Relaxed surfaces of Ba3S2Ge2 (P2/c)

Miller indices refer to the conventional cell with roughly a = 13.4 Å, b = 9.0 Å, c = 7.8 Å, beta = 95.6°. A slab's termination, or an adsorbate's site, needn't be the most stable one. Unless it was free, the lattice is the bulk crystal's, which may come from another functional.

A (101) slab (24 Ba, 16 Ge and 16 S atoms), relaxed in r2SCAN with the first 26 atoms held:
56
Lattice="9.2587 0 0 0 16.0295 0 0 0 27.9347" pbc="T T F"
Ge 1.36 0.029 12.086
Ba 3.578 11.426 12.202
Ba 8.211 2.344 12.3
S 1.224 4.546 12.294
Ba 3.479 6.861 12.35
Ba 8.113 6.861 12.35
S 5.824 9.057 12.281
S 5.824 4.664 12.419
S 1.224 9.175 12.406
Ba 8.211 11.377 12.4
Ba 3.578 2.295 12.498
Ge 1.36 13.692 12.614
Ge 3.345 14.91 13.565
Ge 5.913 12.532 14.37
Ge 7.899 13.75 15.321
Ba 5.68 9.118 15.437
Ba 1.048 0.035 15.535
S 8.035 2.238 15.529
S 3.435 6.749 15.516
Ba 1.146 4.552 15.585
Ba 5.78 4.552 15.585
S 8.035 6.866 15.641
Ba 1.048 9.069 15.635
S 3.435 2.355 15.654
Ba 5.68 16.016 15.733
Ge 7.899 11.384 15.849
Ge 6.454 0.885 7.63
Ge 8.043 2.371 8.896
Ba 5.685 13.841 9.001
S 3.454 11.342 9.074
Ba 5.819 4.71 9.237
Ba 1.033 4.815 9.175
S 3.403 6.842 9.184
S 8.111 6.927 9.215
Ba 1.155 9.228 9.235
Ba 5.761 9.188 9.18
Ba 0.975 13.703 9.246
S 7.984 11.49 9.288
Ge 7.957 0.032 9.652
Ge 5.868 1.392 10.055
Ge 3.333 14.83 11.137
Ge 5.926 12.612 16.798
Ge 3.391 10.02 17.88
Ge 1.302 11.381 18.282
S 1.274 15.952 18.647
Ba 8.103 2.184 18.699
S 1.148 4.486 18.72
Ba 3.439 6.702 18.698
Ba 8.283 13.739 18.688
Ba 3.498 2.225 18.755
S 5.856 4.571 18.751
Ba 8.225 6.598 18.76
S 5.805 0.07 18.861
Ba 3.573 13.601 18.933
Ge 1.215 9.041 19.039
Ge 2.805 10.527 20.305

A (100) slab (12 Ba, 8 Ge and 8 S atoms), relaxed in r2SCAN with the first 10 atoms held:
28
Lattice="7.9482 0 0 0 9.2587 0 0 0 28.7728" pbc="T T F"
S 1.336 3.435 13.279
S 5.31 5.824 13.279
S 5.344 1.224 13.447
S 1.37 8.035 13.447
Ba 0.085 1.048 15.236
Ba 3.87 3.578 15.161
Ba 7.844 5.68 15.161
Ba 4.059 8.211 15.236
Ge 2.889 1.36 17.245
Ge 6.863 7.899 17.245
Ba 1.25 3.283 8.223
Ba 5.224 5.976 8.223
S 3.871 3.659 9.551
S 7.845 5.599 9.551
S 0.118 1.268 9.879
S 4.092 7.99 9.879
Ba 2.75 1.082 11.468
Ba 6.574 3.429 11.542
Ba 2.6 5.829 11.542
Ba 6.724 8.177 11.468
Ge 1.074 3.266 17.407
Ge 5.048 5.993 17.407
Ge 3.119 3.45 18.815
Ge 7.093 5.809 18.815
Ba 5.947 1.752 19.08
Ba 1.973 7.507 19.08
Ge 1.44 1.599 19.306
Ge 5.414 7.66 19.306

A (11-1) slab (24 Ba, 16 Ge and 16 S atoms), relaxed in r2SCAN with the first 20 atoms held:
56
Lattice="12.2024 0 0 -4.2895 13.9719 0 0 0 26.7361" pbc="T T F"
S 2.624 8.518 11.428
Ba 0.019 6.714 11.605
S 9.577 4.725 11.769
Ba 6.831 2.975 11.995
Ba 1.082 10.997 12.638
S -1.664 9.247 12.863
Ba 7.894 7.258 13.027
S 5.289 5.454 13.204
Ba 2.647 3.564 13.532
Ge 0.325 1.367 13.623
Ba -3.55 11.607 14.022
Ge 2.123 13.862 14.081
S 6.092 9.755 14.19
Ba 3.535 7.793 14.424
S 0.888 5.976 14.567
Ba 10.464 3.931 14.701
Ge 7.875 1.812 14.784
Ge 5.15 1.787 14.929
Ge 1.875 0.37 15.335
Ge 11.353 0.345 15.48
Ge 0.951 13.093 7.924
Ba 7.752 1.11 8.143
Ge 11.56 0.408 8.371
Ba 1.397 9.461 8.547
Ge 6.512 12.08 8.553
S -1.026 7.766 8.867
S 6.53 3.846 8.994
Ba 8.715 5.907 8.971
Ba 2.677 1.134 9.158
Ge -0.189 12.029 9.845
Ge 2.475 12.177 9.773
Ba -2.825 10.071 9.888
S 6.927 8.017 10.15
Ba 4.481 5.966 10.271
Ge 5.511 13.778 10.256
Ge 5.424 0.111 10.455
S 2.02 4.003 10.548
Ge 7.894 13.108 10.581
Ba -0.71 2.559 10.793
Ba 5.196 10.472 11.078
S 1.868 10.166 15.735
Ba 4.452 12.183 15.654
S 8.784 6.33 15.871
Ba -0.822 8.261 16.016
Ge 0.617 2.255 16.221
Ba 6.341 4.535 16.18
Ba 0.048 12.576 16.507
Ge 6.697 0.759 16.67
S -2.596 10.709 16.914
Ba 7.113 8.751 17.06
S 4.486 6.79 17.265
Ba 1.807 5.18 17.475
Ba 7.947 12.887 18.14
S 5.549 11.064 18.296
Ba 2.966 9.196 18.481
S 0.578 7.472 18.625

A (32-1) slab (48 Ba, 32 Ge and 32 S atoms), relaxed in r2SCAN with the first 56 atoms held:
112
Lattice="17.3014 0 0 1.0958 18.3635 0 0 0 29.3707" pbc="T T F"
Ge 4.299 13.251 12.404
Ba 1.493 6.337 12.715
Ge 4.242 8.442 12.669
Ba 1.914 15.36 12.694
Ba 1.206 1.474 12.833
S 16.718 8.718 12.893
Ba 1.884 10.81 12.858
S 16.515 4.056 12.98
Ge 6.494 7.365 12.979
S 17.142 17.863 13.009
Ge 6.356 2.638 13.145
S 16.908 13.232 13.058
Ba 14.01 1.929 13.167
Ge 4.65 5.798 13.204
Ba 14.296 6.507 13.182
Ba 14.561 11.108 13.17
Ba 14.842 15.691 13.179
S 12.26 8.936 13.339
S 12.494 13.567 13.291
Ge 4.511 1.071 13.369
S 11.791 4.38 13.369
Ba 9.8 6.962 13.516
Ba 10.217 15.989 13.491
S 12.685 18.081 13.456
Ba 9.512 2.099 13.634
Ba 10.187 11.439 13.654
Ge 7.859 18.357 13.68
Ge 7.802 13.549 13.944
Ge 6.229 1.587 15.426
Ba 3.843 3.697 15.716
Ba 4.518 13.037 15.737
Ge 7.267 15.142 15.691
Ba 4.231 8.174 15.855
S 2.442 15.418 15.915
Ba 4.91 17.51 15.88
S 1.77 6.2 16.031
S 2.239 10.755 16.002
Ge 9.519 14.065 16.001
S 1.536 1.569 16.08
Ba 16.771 4.028 16.201
Ba 17.035 8.629 16.189
Ge 9.381 9.338 16.167
Ge 7.675 12.497 16.226
Ba 17.322 13.207 16.204
Ba 17.586 17.808 16.192
S 14.424 1.903 16.313
Ge 7.537 7.771 16.392
S 14.817 11.08 16.391
S 15.286 15.636 16.362
Ba 12.146 4.326 16.513
S 14.614 6.418 16.478
Ba 12.825 13.662 16.538
Ge 9.788 6.693 16.702
Ba 12.538 8.799 16.656
Ba 13.212 18.139 16.677
Ge 9.731 1.885 16.967
Ge 1.554 0.016 7.902
Ge 3.361 1.007 9.459
Ge 0.969 1.821 9.634
Ba 16.91 17.973 9.737
Ba 15.916 3.894 9.868
Ba 16.088 8.78 9.874
S 14.124 6.602 10.043
S 14.317 11.122 9.978
Ba 16.519 13.344 9.983
S 14.53 15.657 10.022
S 13.616 1.957 10.065
Ge 4.386 14.444 10.099
Ba 11.514 4.341 10.234
Ba 11.745 8.979 10.244
Ba 12.019 13.63 10.258
Ba 12.322 18.14 10.294
S 9.237 2.241 10.371
S 9.562 6.813 10.362
Ge 4.773 11.812 10.38
Ge 2.517 12.851 10.411
S 9.887 15.998 10.414
Ge 2.798 17.728 10.364
Ba 6.565 0.272 10.511
Ba 7.061 9.344 10.49
S 9.667 11.308 10.58
Ba 7.177 4.719 10.709
Ba 7.522 13.762 10.712
Ge 4.761 6.84 10.881
Ge 9.269 8.295 18.49
Ba 6.508 1.374 18.659
Ba 6.853 10.417 18.661
S 4.364 3.828 18.791
Ba 6.97 5.792 18.881
Ba 7.465 14.864 18.859
Ge 11.513 2.284 18.959
Ge 9.257 3.323 18.991
S 4.469 8.323 19.008
S 4.794 12.894 19
Ge 12.328 15.771 19.007
S 5.24 17.502 18.957
Ba 2.012 1.505 19.112
Ba 2.286 6.157 19.126
Ba 2.517 10.795 19.137
Ba 2.804 15.359 19.077
Ge 9.644 0.691 19.271
S 17.208 8.534 19.328
S 17.716 13.179 19.306
S 17.898 17.842 19.349
Ba 14.813 1.791 19.388
S 17.015 4.014 19.393
Ba 15.244 6.355 19.496
Ba 15.416 11.242 19.503
Ba 15.517 15.526 19.634
Ge 13.062 13.315 19.737
Ge 10.669 14.129 19.912
Ge 12.477 15.12 21.469
